Relaxed point defects in Mg3Sn3Ga8Al2P16 (P23)

Each is one defect in a periodic cell, named by the atoms that it adds and removes. Nearby atoms may have rearranged, and its site needn't be the most stable one. Unless it was free, the lattice is the bulk crystal's, which may come from another functional.

One interstitial P atom (Al4Ga16Mg6P33Sn6, charge +3), relaxed in r2SCAN:
65
Lattice="11.2025 0 0 0 11.2025 0 0 0 11.2025" pbc="T T T"
Ga 2.718 0.047 0.01
Ga 8.525 0.043 0.013
Ga 0.038 2.746 0.021
Mg 5.608 2.835 0.011
Sn 2.8 5.613 0.039
Sn 8.426 5.611 0.036
Mg 5.631 8.392 0.033
Ga 0.032 8.521 0.024
P 1.424 1.433 1.423
P 7.174 1.417 1.384
P 9.84 4.085 1.405
P 1.386 7.18 1.408
P 4.084 9.831 1.366
P 9.839 9.849 1.4
P 4.24 4.251 1.552
P 7.001 6.977 1.564
Ga 0.025 0.043 2.724
Sn 5.555 0.106 2.721
Al 8.419 8.439 2.685
Al 2.826 2.844 2.811
Ga 8.45 2.805 2.805
Mg 0.057 5.592 2.785
Ga 2.822 8.425 2.787
Ga 5.615 5.609 2.904
P 1.471 9.899 4.039
P 9.869 1.412 4.075
P 4.24 1.574 4.235
P 1.55 4.243 4.245
P 7.006 4.178 4.194
P 4.19 6.999 4.189
P 7.027 9.633 4.262
P 9.65 7.116 4.355
Mg 2.863 0.043 5.618
Mg 8.411 0.17 5.612
Sn 0.035 2.819 5.617
Ga 5.611 2.89 5.623
Ga 2.912 5.593 5.61
Ga 5.453 8.322 5.645
Sn 0.279 8.473 5.643
Ga 8.295 5.441 5.669
P 8.393 8.461 5.659
P 6.969 1.568 7.034
P 4.205 4.193 7.017
P 9.709 4.208 7.027
P 1.617 6.963 7.035
P 7.052 7.047 7.016
P 4.22 9.712 7.045
P 1.407 1.389 7.136
P 9.804 9.749 7.092
Ga 2.798 2.804 8.448
Al 8.408 2.819 8.42
Ga 5.544 5.526 8.413
Mg 0.027 5.611 8.416
Al 2.852 8.401 8.445
Sn 5.608 0.037 8.453
Ga 0.074 0.09 8.555
Ga 8.425 8.415 8.629
P 7.023 4.242 9.691
P 4.241 6.99 9.715
P 9.814 1.441 9.815
P 1.396 4.092 9.84
P 1.422 9.808 9.806
P 4.074 1.411 9.855
P 9.883 7.122 9.884
P 7.133 9.874 9.894

One interstitial P atom (Al4Ga16Mg6P33Sn6, charge -1), loosely relaxed in r2SCAN:
65
Lattice="11.2025 0 0 0 11.2025 0 0 0 11.2025" pbc="T T T"
Ga 11.143 2.696 0.053
Ga 2.648 11.009 0.134
P 7.078 1.469 1.224
P 1.422 7.118 1.296
P 1.395 1.383 1.421
P 9.849 4.094 1.387
P 4.232 4.23 1.45
P 4.099 9.734 1.409
P 9.798 9.827 1.353
P 7.019 7.009 1.453
Sn 5.607 0.06 2.708
Ga 8.409 2.801 2.673
Al 8.408 8.414 2.74
Ga 11.187 11.2 2.716
Al 2.842 2.825 2.758
Mg 0.08 5.608 2.758
Ga 5.624 5.628 2.783
Ga 2.807 8.36 2.767
P 9.791 1.402 4.009
P 7.113 4.261 4.039
P 1.411 9.824 4.026
P 4.235 7.022 4.144
P 9.741 7.033 4.135
P 6.997 9.721 4.117
P 4.268 1.59 4.179
P 1.575 4.21 4.21
Ga 5.768 2.952 5.433
Mg 2.849 0.035 5.536
Mg 8.399 0.007 5.549
Ga 2.902 5.665 5.537
Ga 8.371 5.671 5.499
Ga 5.63 8.396 5.53
Sn 11.178 2.817 5.557
Sn 0.018 8.445 5.577
P 4.621 4.569 6.662
P 7.014 1.558 6.911
P 9.662 4.266 6.906
P 1.556 7.006 6.939
P 7.159 7.184 6.903
P 4.239 9.713 6.932
P 1.289 1.286 7.056
P 9.833 9.873 7.089
Ga 5.8 5.84 8.23
Al 8.401 2.854 8.332
Mg 11.193 5.625 8.331
Al 2.829 8.435 8.341
Sn 5.518 0.134 8.38
P 4.411 3.339 8.391
Ga 8.469 8.512 8.382
Ga 11.163 11.193 8.476
Ga 2.417 2.469 8.688
P 7.051 4.326 9.595
P 4.24 7.013 9.577
P 7.109 9.877 9.746
P 9.783 1.433 9.769
P 9.859 7.181 9.769
P 1.381 9.778 9.774
P 1.186 4.055 9.854
P 3.92 1.154 10.026
Mg 5.48 2.905 10.91
Ga 8.455 0.017 11.144
Sn 2.821 5.549 11.055
Sn 8.486 5.627 11.149
Mg 5.624 8.41 11.121
Ga 0.003 8.481 11.176

One interstitial P atom (Al4Ga16Mg6P33Sn6, charge -3), relaxed in r2SCAN:
65
Lattice="11.2025 0 0 0 11.2025 0 0 0 11.2025" pbc="T T T"
Mg 5.67 2.942 0.136
P 0.892 1.012 1.006
P 2.234 2.701 1.036
P 1.523 6.987 1.23
P 7.184 1.33 1.34
P 9.811 4.011 1.334
P 9.823 9.746 1.349
P 4.064 9.79 1.372
P 7.076 7.07 1.539
P 4.601 4.55 1.71
Mg 0.155 5.497 2.672
Ga 2.81 8.294 2.722
Ga 8.412 2.778 2.79
Al 8.501 8.392 2.786
Ga 11.102 11.132 2.776
Sn 5.626 11.19 2.77
Al 3.334 3.136 2.983
Ga 5.846 5.788 3.064
P 1.417 9.798 3.997
P 9.846 1.41 4.113
P 9.779 6.921 4.125
P 7.04 9.656 4.174
P 4.333 1.513 4.29
P 1.653 4.233 4.252
P 7.083 4.21 4.26
P 4.254 7.056 4.267
Sn 0.042 8.389 5.529
Mg 8.384 0.013 5.606
Sn 0.105 2.805 5.637
Ga 8.424 5.592 5.56
Ga 5.647 8.392 5.64
Mg 2.853 11.151 5.555
Ga 5.664 2.878 5.687
Ga 2.947 5.604 5.652
P 9.702 4.221 6.95
P 1.584 7.02 6.938
P 6.964 1.482 6.999
P 7.069 6.999 6.959
P 4.335 9.775 6.973
P 1.46 1.307 7.137
P 4.191 4.168 7.089
P 9.816 9.773 7.067
Mg 11.08 5.794 8.247
Al 8.362 2.805 8.284
Ga 5.61 5.661 8.306
Al 2.94 8.407 8.269
Ga 8.368 8.44 8.417
Ga 11.196 11.145 8.415
Sn 5.361 0.26 8.638
Ga 2.612 2.868 8.572
P 0.898 4.099 9.547
P 9.615 1.276 9.609
P 6.992 4.224 9.621
P 4.233 7.031 9.606
P 1.42 9.671 9.641
P 7.028 9.814 9.746
P 9.787 7.169 9.833
P 3.543 1.896 10.585
Ga 10.916 2.666 10.919
Sn 2.885 5.237 10.975
Ga 2.62 11.003 11.136
Ga 8.443 11.069 11.117
Sn 8.396 5.592 11.191
Ga 0.096 8.4 11.19
Mg 5.592 8.359 11.168

One interstitial P atom (Al4Ga16Mg6P33Sn6, charge +2, atomic moments summing to 0.5 μB), loosely relaxed in r2SCAN:
65
Lattice="11.2025 0 0 0 11.2025 0 0 0 11.2025" pbc="T T T"
Ga 2.712 0.01 0.039
Ga 8.592 0.076 0.039
Mg 5.605 2.815 0.049
Sn 2.784 5.633 0.025
Ga 0 8.536 0.009
Ga 0.032 2.775 0.056
Sn 8.374 5.521 0.089
P 4.127 9.799 1.298
P 1.407 1.413 1.429
P 7.138 1.352 1.373
P 1.345 7.157 1.379
P 9.803 9.807 1.417
P 9.833 4.058 1.456
P 4.209 4.257 1.54
P 6.974 7.016 1.511
Ga 0.018 0.003 2.725
Ga 2.817 8.407 2.735
Al 2.814 2.829 2.808
Ga 8.408 2.755 2.791
Mg 11.195 5.638 2.839
Al 8.377 8.404 2.8
Sn 5.587 11.181 2.783
Ga 5.58 5.642 2.868
P 1.423 9.835 4.031
P 9.865 1.392 4.075
P 6.979 4.174 4.133
P 4.211 1.527 4.189
P 1.539 4.242 4.212
P 4.18 7.027 4.192
P 6.974 9.66 4.212
P 9.616 7.005 4.253
Mg 8.259 0.162 5.49
Ga 8.318 5.494 5.542
Sn 0.019 8.416 5.527
Sn 0.036 2.822 5.608
Ga 5.539 2.92 5.557
Ga 2.851 5.637 5.59
Ga 5.593 8.329 5.604
Mg 2.838 11.189 5.588
P 6.81 6.714 6.912
P 6.908 1.628 6.999
P 4.113 4.173 6.991
P 9.665 4.204 6.968
P 1.501 7.026 6.982
P 4.239 9.67 7.008
P 10.122 10.211 7.042
P 1.468 1.427 7.12
P 8.133 9.733 7.579
Sn 5.466 0.134 8.402
Ga 2.778 2.833 8.432
Al 8.389 2.835 8.395
Ga 5.476 5.453 8.361
Mg 0.024 5.557 8.36
Al 2.803 8.404 8.385
Ga 8.198 7.631 8.504
Ga 0.174 0.21 8.613
P 4.198 6.966 9.644
P 7.317 9.977 9.63
P 6.977 4.197 9.694
P 9.839 1.499 9.828
P 1.38 4.101 9.845
P 1.418 9.813 9.811
P 4.012 1.45 9.9
P 9.862 7.007 9.908
Mg 5.674 8.386 11.066

One interstitial P atom (Al4Ga16Mg6P33Sn6, charge -2, atomic moments summing to 0.4 μB), relaxed in r2SCAN:
65
Lattice="11.2025 0 0 0 11.2025 0 0 0 11.2025" pbc="T T T"
Mg 5.711 2.884 0.083
P 0.886 1.012 0.986
P 2.276 2.647 1.051
P 9.813 4.026 1.329
P 1.45 7.057 1.32
P 9.814 9.754 1.349
P 7.196 1.33 1.355
P 4.066 9.789 1.364
P 7.068 7.082 1.508
P 4.591 4.494 1.635
Mg 0.11 5.501 2.724
Ga 8.417 2.791 2.79
Ga 2.811 8.347 2.763
Al 8.485 8.391 2.782
Ga 11.096 11.146 2.769
Sn 5.628 11.187 2.767
Al 3.332 3.108 2.997
Ga 5.809 5.801 2.995
P 1.412 9.834 4.019
P 9.845 1.414 4.106
P 1.661 4.229 4.242
P 7.058 4.225 4.23
P 9.754 6.935 4.15
P 7.031 9.648 4.173
P 4.345 1.502 4.297
P 4.248 7.049 4.252
Sn 0.037 8.402 5.535
Mg 8.388 0.004 5.59
Sn 0.111 2.799 5.621
Ga 2.946 5.601 5.644
Ga 8.396 5.598 5.574
Ga 5.645 8.38 5.637
Mg 2.868 11.153 5.59
Ga 5.676 2.879 5.672
P 9.705 4.209 6.932
P 1.575 7.009 6.919
P 6.97 1.475 6.974
P 7.053 6.996 6.978
P 4.328 9.735 6.998
P 1.461 1.325 7.148
P 4.2 4.157 7.07
P 9.816 9.783 7.069
Mg 11.097 5.762 8.243
Al 8.364 2.791 8.259
Ga 5.608 5.623 8.312
Al 2.923 8.365 8.281
Ga 8.377 8.443 8.415
Ga -0.001 11.149 8.414
Sn 5.377 0.256 8.61
Ga 2.653 2.855 8.558
P 9.639 1.303 9.603
P 1.034 4.156 9.613
P 7.016 4.211 9.607
P 4.201 6.957 9.639
P 1.419 9.66 9.635
P 7.046 9.833 9.739
P 9.797 7.157 9.817
P 3.567 1.855 10.566
Ga 10.937 2.696 10.921
Sn 2.798 5.364 11.135
Mg 5.589 8.372 11.135
Ga 2.608 10.989 11.135
Ga 8.452 11.096 11.118
Sn 8.396 5.598 11.181
Ga 0.064 8.422 11.178

One interstitial Ga atom (Al4Ga17Mg6P32Sn6, charge +3), relaxed in r2SCAN:
65
Lattice="11.2025 0 0 0 11.2025 0 0 0 11.2025" pbc="T T T"
Ga 2.587 0.001 0.006
Ga 11.199 2.728 0.004
Mg 5.606 2.928 0.008
Sn 2.797 5.612 0.009
Ga 0.006 8.477 -0.001
Ga 5.605 11.193 0.005
P 7.096 1.282 1.396
P 1.385 1.433 1.416
P 9.815 4.071 1.369
P 1.372 7.131 1.38
P 9.815 9.772 1.404
P 4.102 9.897 1.393
P 6.996 6.974 1.541
P 4.197 4.236 1.55
Ga 11.2 0 2.699
Al 2.795 2.826 2.815
Mg 0.001 5.591 2.817
Al 8.41 8.371 2.8
Ga 8.458 2.883 2.852
Ga 5.599 5.61 2.868
Ga 2.734 8.312 2.859
Sn 5.589 11.2 3.05
P 9.823 1.371 4.051
P 1.384 9.84 4.051
P 1.529 4.213 4.233
P 6.989 4.223 4.194
P 4.199 6.974 4.2
P 9.676 6.989 4.228
P 4.176 1.595 4.285
P 7.021 9.605 4.263
Sn 0.001 2.802 5.61
Ga 5.596 2.933 5.607
Ga 2.859 5.595 5.609
Ga 8.343 5.6 5.597
Ga 5.607 8.274 5.596
Sn 11.197 8.412 5.603
Mg 2.782 11.194 5.606
Mg 8.43 11.188 5.588
P 7.022 1.582 6.913
P 4.203 9.615 6.931
P 4.204 4.219 7.022
P 9.67 4.22 6.974
P 1.533 6.997 6.968
P 6.997 6.977 7.003
P 1.386 1.364 7.154
P 9.805 9.836 7.162
Sn 5.605 0.011 8.168
Ga 5.608 5.594 8.34
Al 8.411 2.82 8.38
Ga 2.734 2.884 8.367
Mg 0.016 5.592 8.368
Ga 8.472 8.292 8.355
Al 2.803 8.38 8.386
Ga 0 11.199 8.506
P 4.2 6.965 9.65
P 7.005 4.217 9.652
P 4.111 1.297 9.824
P 9.819 1.431 9.79
P 1.382 4.077 9.844
P 9.838 7.111 9.835
P 1.393 9.773 9.789
P 7.107 9.904 9.797
Ga 8.616 0.002 11.198
Sn 8.395 5.597 11.199
Mg 5.603 8.268 11.189

One interstitial Al atom (Al5Ga16Mg6P32Sn6, charge +3), relaxed in r2SCAN:
65
Lattice="11.2025 0 0 0 11.2025 0 0 0 11.2025" pbc="T T T"
Mg 5.433 2.811 0.041
Sn 2.776 5.627 0.031
Sn 8.395 5.835 0.012
Ga 0.018 8.497 0.008
Ga 8.493 11.061 0.011
P 9.749 4.047 1.314
P 1.419 1.396 1.427
P 7.15 1.356 1.413
P 1.341 7.134 1.402
P 4.035 9.81 1.362
P 9.825 9.785 1.428
P 4.191 4.269 1.575
P 6.936 7.039 1.589
Ga 0.011 11.201 2.729
Al 2.795 2.833 2.821
Mg 11.195 5.618 2.847
Ga 2.762 8.407 2.807
Al 8.389 8.42 2.832
Ga 5.574 5.626 2.914
Sn 5.466 11.151 2.875
Ga 8.385 2.788 2.955
P 9.849 1.375 4.086
P 1.38 9.835 4.079
P 4.198 1.576 4.238
P 1.521 4.222 4.224
P 6.974 4.232 4.228
P 4.177 7.018 4.216
P 9.646 7.001 4.227
P 6.969 9.689 4.221
Mg 8.387 0.014 5.591
Sn 0.012 2.812 5.608
Ga 5.593 2.896 5.615
Ga 2.861 5.614 5.603
Ga 8.316 5.625 5.605
Ga 5.585 8.33 5.611
Sn 11.201 8.411 5.596
Mg 2.809 11.193 5.614
P 6.96 1.535 6.976
P 4.179 4.187 7.007
P 9.694 4.262 6.951
P 1.54 7.01 6.973
P 7 6.997 7.019
P 4.232 9.674 6.997
P 1.373 1.385 7.14
P 9.791 9.828 7.113
Al 8.424 2.828 8.247
Ga 5.508 5.644 8.278
Sn 5.59 0.01 8.406
Ga 2.793 2.785 8.413
Mg 0.026 5.612 8.371
Al 2.825 8.391 8.387
Ga 8.41 8.418 8.398
Ga 0.068 11.104 8.402
P 7.077 4.195 9.736
P 4.212 6.978 9.7
P 4.049 1.374 9.819
P 9.801 1.426 9.797
P 1.406 4.101 9.798
P 9.873 7.179 9.78
P 1.416 9.792 9.811
P 7.122 9.813 9.803
Ga 2.707 0.007 11.199
Ga 0.152 2.722 11.183
Al 8.35 2.755 11.152
Mg 5.593 8.418 11.2

One interstitial Sn atom (Al4Ga16Mg6P32Sn7, charge +4), loosely relaxed in r2SCAN:
65
Lattice="11.2025 0 0 0 11.2025 0 0 0 11.2025" pbc="T T T"
Ga 2.527 0.004 0.004
Ga 11.197 2.732 0.005
Mg 5.607 2.993 0.012
Sn 2.794 5.612 0.012
Ga 0.008 8.476 0
Sn 5.61 11.183 0.003
P 1.374 1.446 1.425
P 9.82 4.077 1.367
P 1.366 7.128 1.378
P 9.823 9.762 1.412
P 4.049 9.878 1.445
P 7.144 1.298 1.45
P 4.186 4.244 1.561
P 7.007 6.964 1.551
Ga 11.198 0.002 2.697
Al 2.785 2.835 2.821
Mg 0.001 5.592 2.82
Al 8.416 8.365 2.803
Ga 8.501 2.94 2.903
Ga 5.596 5.61 2.868
Ga 2.683 8.26 2.914
Sn 5.584 11.201 3.128
P 9.828 1.374 4.055
P 1.376 9.847 4.059
P 1.525 4.218 4.239
P 6.985 4.236 4.201
P 4.2 6.966 4.207
P 9.677 6.985 4.23
P 4.161 1.613 4.303
P 7.032 9.589 4.278
Sn -0.001 2.808 5.609
Ga 5.593 2.944 5.608
Ga 2.857 5.597 5.609
Ga 8.346 5.6 5.597
Ga 5.61 8.263 5.598
Sn 11.197 8.404 5.6
Mg 2.776 11.195 5.61
Mg 8.439 11.185 5.585
P 7.034 1.596 6.894
P 4.193 9.6 6.915
P 4.201 4.23 7.016
P 9.671 4.222 6.97
P 1.53 6.997 6.963
P 6.999 6.967 7.001
P 1.378 1.366 7.148
P 9.815 9.837 7.157
Sn 5.608 0.009 8.094
Ga 2.682 2.94 8.315
Ga 5.608 5.593 8.338
Ga 8.528 8.236 8.307
Al 8.416 2.825 8.374
Mg 0.018 5.59 8.358
Al 2.798 8.374 8.38
Ga 0.002 11.2 8.507
P 7.014 4.223 9.643
P 4.187 6.953 9.639
P 7.166 9.873 9.733
P 4.067 1.321 9.777
P 9.828 1.444 9.78
P 1.375 4.083 9.85
P 9.852 7.101 9.84
P 1.386 9.761 9.779
Ga 8.677 -0.001 11.194
Sn 8.399 5.596 11.197
Mg 5.603 8.195 11.185

One interstitial Sn atom (Al4Ga16Mg6P32Sn7, charge +2), loosely relaxed in r2SCAN:
65
Lattice="11.2025 0 0 0 11.2025 0 0 0 11.2025" pbc="T T T"
Mg 5.641 8.453 0.021
P 9.749 4.049 1.339
P 1.393 7.115 1.345
P 1.407 1.356 1.387
P 7.114 1.376 1.369
P 4.041 9.822 1.366
P 9.781 9.802 1.372
Sn 1.253 4.283 1.452
P 4.238 4.259 1.502
P 6.978 6.987 1.535
Ga 11.175 11.178 2.709
Ga 8.38 2.743 2.819
Ga 2.795 8.409 2.805
Al 8.353 8.446 2.771
Sn 5.589 11.184 2.783
Al 2.941 2.712 2.893
Ga 5.613 5.62 2.89
Mg 10.964 5.799 3.079
P 1.361 9.812 4.046
P 9.824 1.364 4.062
P 7.006 4.203 4.189
P 4.194 7.006 4.189
P 6.959 9.679 4.188
P 4.285 1.497 4.274
P 1.534 4.192 4.261
P 9.518 7.162 4.354
Mg 2.775 0.002 5.57
Sn 11.159 2.775 5.632
Ga 5.619 2.903 5.615
Ga 2.897 5.63 5.611
Ga 8.276 5.606 5.617
Ga 5.595 8.339 5.575
Sn 11.195 8.468 5.644
Mg 8.375 11.196 5.576
P 4.229 9.715 6.922
P 6.972 1.54 6.959
P 4.195 4.207 7.002
P 9.652 4.247 6.968
P 1.528 7.002 6.961
P 6.998 7.032 6.979
P 1.369 1.369 7.133
P 9.79 9.855 7.139
Al 8.355 2.831 8.339
Ga 5.641 5.604 8.257
Al 2.808 8.461 8.303
Sn 5.596 0.011 8.376
Ga 2.804 2.769 8.391
Mg 11.2 5.612 8.368
Ga 8.4 8.42 8.399
Ga 11.195 11.179 8.462
P 4.366 7.153 9.504
P 6.969 4.231 9.641
P 9.695 1.339 9.693
P 4.071 1.381 9.808
P 1.411 4.098 9.801
P 9.822 7.135 9.791
P 1.396 9.787 9.773
P 7.12 9.829 9.796
Ga 11.065 2.548 11.05
Sn 3.023 5.8 10.987
Ga 2.729 11.182 11.145
Mg 5.609 2.797 11.173
Sn 8.358 5.65 11.152
Ga 11.173 8.489 11.172
Ga 8.439 11.187 11.187

One interstitial Sn atom (Al4Ga16Mg6P32Sn7, charge +3, atomic moments summing to 0.6 μB), relaxed in r2SCAN:
65
Lattice="11.2025 0 0 0 11.2025 0 0 0 11.2025" pbc="T T T"
Ga 2.561 -0.001 0.002
Ga 0.002 2.728 0.003
Mg 5.605 2.976 0.01
Sn 2.78 5.608 0.01
Ga 0.005 8.477 0.001
Sn 5.603 11.199 0.005
P 1.382 1.429 1.425
P 9.836 4.08 1.369
P 1.353 7.123 1.383
P 9.821 9.77 1.415
P 7.174 1.352 1.478
P 4.044 9.813 1.462
P 4.187 4.246 1.557
P 7.007 6.962 1.552
Ga 11.198 0 2.715
Al 2.791 2.829 2.818
Mg 0.003 5.589 2.827
Al 8.415 8.366 2.808
Ga 8.497 2.912 2.88
Ga 5.595 5.61 2.876
Ga 2.703 8.286 2.885
Sn 5.594 11.195 3.099
P 9.83 1.385 4.06
P 1.372 9.833 4.064
P 1.531 4.212 4.24
P 6.992 4.232 4.197
P 4.192 6.972 4.207
P 9.675 6.982 4.236
P 4.166 1.6 4.295
P 7.034 9.593 4.284
Sn 11.201 2.802 5.61
Ga 5.596 2.941 5.601
Ga 2.864 5.596 5.607
Ga 8.334 5.6 5.6
Ga 5.605 8.264 5.6
Sn 11.196 8.408 5.602
Mg 2.766 11.198 5.605
Mg 8.443 11.192 5.588
P 7.028 1.591 6.899
P 4.187 9.609 6.913
P 4.201 4.227 7.009
P 9.67 4.225 6.971
P 1.529 6.993 6.963
P 6.999 6.973 7.003
P 1.374 1.376 7.144
P 9.823 9.835 7.149
Sn 5.597 0.014 8.121
Ga 2.706 2.909 8.323
Ga 5.606 5.592 8.334
Ga 8.505 8.278 8.326
Al 8.414 2.824 8.375
Mg 0.014 5.593 8.367
Al 2.799 8.373 8.38
Ga 0.002 -0.001 8.496
P 7.014 4.226 9.648
P 4.187 6.951 9.644
P 4.036 1.376 9.741
P 7.177 9.833 9.718
P 9.824 1.435 9.783
P 1.368 4.081 9.839
P 9.849 7.109 9.836
P 1.387 9.768 9.78
Ga 8.647 0.002 11.2
Sn 8.409 5.597 11.201
Mg 5.609 8.208 11.184

One interstitial Sn atom (Al4Ga16Mg6P32Sn7, charge +1, atomic moments summing to 0.5 μB), loosely relaxed in r2SCAN:
65
Lattice="11.2025 0 0 0 11.2025 0 0 0 11.2025" pbc="T T T"
Mg 5.66 8.481 0.131
Sn 1.372 4.348 1.227
P 1.493 7.1 1.224
P 9.769 4.059 1.348
P 1.364 1.352 1.412
P 7.127 1.372 1.368
P 4.026 9.846 1.412
P 9.781 9.781 1.379
P 4.242 4.255 1.528
P 6.988 6.966 1.58
Ga 11.159 11.158 2.732
Sn 5.577 0.025 2.806
Ga 8.386 2.757 2.818
Ga 2.793 8.363 2.796
Al 8.374 8.425 2.799
Al 2.881 2.76 2.892
Ga 5.604 5.598 2.923
Mg 11.08 5.791 2.968
P 1.354 9.768 4.046
P 9.815 1.369 4.079
P 6.998 4.188 4.219
P 4.192 6.995 4.218
P 6.962 9.691 4.183
P 4.248 1.543 4.277
P 1.525 4.226 4.263
P 9.591 7.092 4.307
Mg 2.75 0.011 5.531
Mg 8.368 0 5.591
Sn 11.168 2.803 5.63
Ga 2.88 5.614 5.642
Ga 8.307 5.595 5.596
Ga 5.601 8.349 5.574
Ga 5.59 2.911 5.657
Sn 11.194 8.432 5.66
P 7.032 7.033 6.942
P 4.22 9.752 6.88
P 6.952 1.534 6.981
P 9.639 4.238 6.985
P 1.533 6.995 7.017
P 1.358 1.358 7.119
P 4.175 4.224 7.063
P 9.787 9.843 7.139
Ga 5.655 5.664 8.253
Al 2.832 8.502 8.297
Sn 5.572 0.003 8.397
Ga 2.765 2.748 8.425
Al 8.331 2.83 8.36
Mg 11.172 5.603 8.4
Ga 8.387 8.42 8.4
Ga 11.183 11.186 8.461
P 4.54 7.374 9.443
P 6.945 4.251 9.649
P 9.639 1.296 9.699
P 4.053 1.374 9.841
P 1.248 3.972 9.803
P 9.797 7.138 9.805
P 1.392 9.803 9.77
P 7.088 9.799 9.809
Sn 3.205 5.778 10.738
Ga 10.982 2.492 11.073
Mg 5.6 2.802 11.194
Sn 8.355 5.631 11.174
Ga 11.189 8.477 11.169
Ga 8.42 11.143 11.184
Ga 2.693 11.189 11.186

P in place of one Mg atom (Al4Ga16Mg5P33Sn6, charge +1), relaxed in r2SCAN:
64
Lattice="11.2025 0 0 0 11.2025 0 0 0 11.2025" pbc="T T T"
Ga 2.699 0.012 0.017
Mg 5.631 2.83 0.005
Sn 8.389 5.614 0.002
Mg 5.59 8.402 0.016
Ga 11.193 8.477 0.019
P 1.388 1.418 1.413
P 7.139 1.378 1.379
P 9.82 4.068 1.355
P 1.38 7.145 1.398
P 4.057 9.846 1.393
P 9.799 9.793 1.421
P 4.229 4.221 1.547
P 6.966 6.982 1.546
Ga 11.16 0.041 2.709
Sn 5.58 0.022 2.816
Ga 8.402 2.81 2.775
Al 2.777 2.851 2.79
Mg 11.183 5.608 2.784
Ga 2.792 8.442 2.812
Al 8.37 8.394 2.815
Ga 5.591 5.612 2.899
P 9.788 1.385 4.063
P 1.32 9.879 4.127
P 1.529 4.248 4.209
P 6.992 4.195 4.2
P 4.177 7.017 4.213
P 9.652 6.982 4.214
P 6.959 9.684 4.223
P 4.171 1.614 4.252
Sn 0.03 2.777 5.536
P 2.885 11.134 5.503
Mg 8.373 0.008 5.606
Ga 5.599 2.925 5.642
Ga 2.864 5.616 5.61
Ga 8.328 5.587 5.596
Ga 5.582 8.341 5.597
Sn 11.148 8.394 5.627
P 1.545 1.214 6.954
P 6.956 1.537 6.995
P 4.199 4.23 7.018
P 9.705 4.18 6.973
P 1.523 7.005 6.98
P 7 7.022 7.006
P 4.197 9.707 7.058
P 9.786 9.827 7.139
Ga 5.615 5.619 8.337
Ga 2.871 2.749 8.382
Al 8.409 2.799 8.377
Mg 0.005 5.589 8.39
Al 2.784 8.382 8.423
Ga 8.405 8.404 8.435
Ga 0.044 11.119 8.449
Sn 5.613 0.024 8.468
P 9.853 1.397 9.745
P 7.007 4.223 9.651
P 4.222 6.998 9.662
P 1.391 4.028 9.77
P 9.834 7.123 9.825
P 1.41 9.782 9.825
P 4.074 1.392 9.87
P 7.14 9.813 9.85
Ga 0.003 2.722 11.179
Sn 2.814 5.59 11.189
Ga 8.52 11.191 11.188

P in place of one Ga atom (Al4Ga15Mg6P33Sn6, charge +1, atomic moments summing to 0.5 μB), loosely relaxed in r2SCAN:
64
Lattice="11.2025 0 0 0 11.2025 0 0 0 11.2025" pbc="T T T"
Ga 0.005 2.72 0.005
Sn 8.392 5.608 0.004
P 1.409 1.408 1.405
P 7.137 1.383 1.387
P 9.828 4.084 1.376
P 1.38 7.141 1.38
P 4.081 9.827 1.358
P 9.811 9.798 1.399
P 4.233 4.218 1.541
P 6.982 6.991 1.536
Ga 0.01 0.002 2.711
Sn 5.59 0.008 2.798
Al 2.813 2.812 2.811
Ga 8.448 2.791 2.784
Mg 11.196 5.615 2.808
Ga 2.796 8.424 2.769
Al 8.385 8.417 2.783
Ga 5.589 5.638 2.875
P 9.824 1.376 4.069
P 1.401 9.837 4.057
P 4.229 1.55 4.224
P 1.531 4.228 4.213
P 4.175 7 4.184
P 6.985 9.675 4.197
P 6.986 4.229 4.253
P 9.627 7.014 4.251
Ga 5.613 8.303 5.528
Mg 8.389 0 5.591
Sn 11.189 2.819 5.581
Ga 2.868 5.602 5.598
P 8.341 5.563 5.585
Sn 0.006 8.448 5.604
Mg 2.837 11.19 5.607
Ga 5.579 2.868 5.653
P 7.059 6.91 6.917
P 6.979 1.523 6.994
P 4.173 4.192 7.008
P 9.589 4.242 6.994
P 1.524 6.994 6.96
P 4.273 9.625 6.979
P 1.361 1.386 7.116
P 9.818 9.848 7.132
Ga 5.603 5.541 8.316
Ga 2.773 2.782 8.412
Al 8.366 2.784 8.424
Mg 0.005 5.612 8.384
Al 2.82 8.379 8.377
Ga 8.478 8.402 8.408
Sn 5.602 11.19 8.415
Ga 0.002 0.008 8.494
P 4.231 6.964 9.642
P 6.984 4.211 9.682
P 4.058 1.378 9.817
P 9.806 1.411 9.805
P 1.367 4.067 9.81
P 9.843 7.118 9.832
P 1.416 9.795 9.781
P 7.146 9.794 9.807
Ga 2.711 0.001 11.197
Mg 5.596 2.787 11.201
Sn 2.803 5.593 11.2
Mg 5.602 8.385 11.184
Ga 0.016 8.493 11.199
Ga 8.504 11.195 11.199
